Relaxed crystal structures

SrHfS3 (Pnma), relaxed in HSE06+D3:
{"group": "Pnma", "cell": {"a": 8.362, "b": 3.756, "c": 13.72}, "sites": [["Hf", "4c", 0.1703, 0.25, 0.0581], ["Sr", "4c", 0.933, 0.25, 0.6779], ["S", "4c", 0.0211, 0.25, 0.8927], ["S", "4c", 0.1616, 0.25, 0.4887], ["S", "4c", 0.2934, 0.25, 0.2175]]}

HfS2 (P-3m1), relaxed in HSE06+D3:
{"group": "P-3m1", "cell": {"a": 3.598, "c": 5.684}, "sites": [["Hf", "1a", 0, 0, 0], ["S", "2d", "1/3", "2/3", 0.2538]]}

Sb2S3 (Pnma), relaxed in HSE06+D3:
{"group": "Pnma", "cell": {"a": 11.041, "b": 3.794, "c": 10.969}, "sites": [["Sb", "4c", 0.524, 0.25, 0.1744], ["Sb", "4c", 0.6533, 0.75, 0.4653], ["S", "4c", 0.6245, 0.75, 0.0609], ["S", "4c", 0.7094, 0.25, 0.3072], ["S", "4c", 0.4493, 0.75, 0.3762]]}
